Relaxed structures: Fm-3m Ag(100) on P42/mnm GeO2(100)

3 cells of Ag(100) on 2 of GeO2(100), with [011] along [001]; the film is strained by +1.6% and −0.4% in the plane and −0.8% along its normal. The learned potential PET-MAD placed the film on the substrate, for up to three pairs of terminations. DFT then relaxed up to 6 Å on each side of the interface, with the rest of the substrate held and the rest of the film rigid, and the same atoms of each slab alone.

The strained slab of Fm-3m Ag(100) alone (Ag18), relaxed in r2SCAN+rVV10:
18
Lattice="2.8753 0 0 0 8.7991 0 0 0 24" pbc="T T F"
Ag 1.448 2.514 6.969
Ag 1.448 5.447 6.969
Ag 1.448 8.38 6.969
Ag 0.01 1.047 8.941
Ag 0.01 3.98 8.941
Ag 0.01 6.913 8.941
Ag 1.449 2.513 10.963
Ag 1.449 5.446 10.963
Ag 1.449 8.379 10.963
Ag 0.012 1.046 13.011
Ag 0.012 3.979 13.011
Ag 0.012 6.913 13.011
Ag 1.447 2.511 15.042
Ag 1.447 5.444 15.042
Ag 1.447 8.377 15.042
Ag 0.008 1.047 17.031
Ag 0.008 3.98 17.031
Ag 0.008 6.913 17.031
